Relaxed structures from a DFT study of the gas-phase oxidative addition MoCp(CO)(NO) + CH4 → MoH(CH3)Cp(CO)(NO)

They can include metastable forms and fragments. Learned potentials proposed many of the starting structures.

A free molecule (7 C, 9 H, 1 Mo, 1 N and 2 O atoms, singlet), relaxed in ωB97X-D3(BJ):
20
pbc="F F F"
Mo 0.61 -0.095 -0.011
C -0.313 -2.003 -0.678
H -0.974 -2.306 0.149
H 0.412 -2.816 -0.832
H -0.92 -1.904 -1.592
C -1.052 1.478 -0.7
H -1.239 1.711 -1.748
C -0.125 2.142 0.156
H 0.521 2.972 -0.123
C -0.199 1.542 1.444
H 0.384 1.83 2.318
C -1.169 0.499 1.387
H -1.466 -0.148 2.211
C -1.693 0.469 0.064
H -2.45 -0.222 -0.304
C 1.598 -0.663 -1.68
O 2.167 -0.98 -2.615
H 1.909 0.853 -0.541
N 1.676 -0.935 1.125
O 2.321 -1.424 1.968

An intermediate (7 C, 9 H, 1 Mo, 1 N and 2 O atoms, singlet), relaxed in ωB97X-D3(BJ):
20
pbc="F F F"
Mo -0.053 -0.507 0.27
C 1.044 1.584 0.45
H 0.784 2.341 1.188
C 0.555 1.501 -0.881
H -0.183 2.169 -1.325
C 1.164 0.397 -1.532
H 1.014 0.098 -2.568
C 2.042 -0.235 -0.585
H 2.701 -1.079 -0.784
C 1.964 0.503 0.632
H 2.522 0.288 1.543
C -0.136 -2.331 -0.45
O -0.054 -3.403 -0.868
N -0.237 -1.106 1.929
O -0.231 -1.465 3.047
C -2.557 0.277 0.004
H -3.534 -0.22 0.071
H -2.275 0.626 1.003
H -2.605 1.114 -0.701
H -1.926 -0.552 -0.445
